Relaxed structures: F-43m GaAs(110) on I-42d CuGaSe2(110)

2 cells of GaAs(110) on 1 of CuGaSe2(110), with [1-12] along [1-11]; the film is strained by −1.0% and −2.3% in the plane and +1.1% along its normal. The learned potential PET-MAD placed the film on the substrate, for up to three pairs of terminations. DFT then relaxed up to 6 Å on each side of the interface, with the rest of the substrate held and the rest of the film rigid, and the same atoms of each slab alone.

The strained slab of F-43m GaAs(110) alone (24 As and 24 Ga atoms), relaxed in r2SCAN+rVV10:
48
Lattice="6.7912 0 0 -2.1829 6.4309 0 0 0 35.84" pbc="T T F"
As 3.355 2.452 6.55
As -1.132 5.667 6.551
Ga 3.167 0.151 7.236
Ga 5.472 3.367 7.236
Ga 2.429 3.121 8.74
Ga -2.058 6.337 8.74
As 0.133 2.334 8.855
As 2.437 5.549 8.854
As 3.506 2.348 10.831
As -0.981 5.563 10.831
Ga -0.99 3.136 10.872
Ga 1.315 6.351 10.872
As 0.131 2.334 12.871
Ga 2.417 3.128 12.871
As 2.435 5.549 12.871
Ga -2.07 6.343 12.871
As 3.527 2.334 14.891
Ga -0.979 3.128 14.891
As -0.961 5.549 14.891
Ga 1.326 6.343 14.891
As 0.131 2.334 16.911
Ga 2.417 3.128 16.911
As 2.435 5.549 16.911
Ga -2.07 6.343 16.911
As 3.527 2.334 18.93
Ga -0.979 3.128 18.93
As -0.961 5.549 18.93
Ga 1.326 6.343 18.93
As 0.131 2.334 20.951
Ga 2.417 3.128 20.951
As 2.435 5.549 20.951
Ga -2.07 6.343 20.951
As 3.527 2.334 22.97
Ga -0.979 3.128 22.971
As -0.961 5.549 22.97
Ga 1.326 6.343 22.971
As 0.11 2.348 25.009
Ga 2.405 3.137 24.969
As 2.414 5.564 25.009
Ga -2.082 6.353 24.969
As 3.53 2.332 26.984
As -0.957 5.548 26.984
Ga -0.965 3.121 27.101
Ga 1.339 6.336 27.101
Ga 6.565 0.15 28.604
Ga 2.078 3.366 28.604
As -0.038 2.45 29.29
As 2.266 5.665 29.29
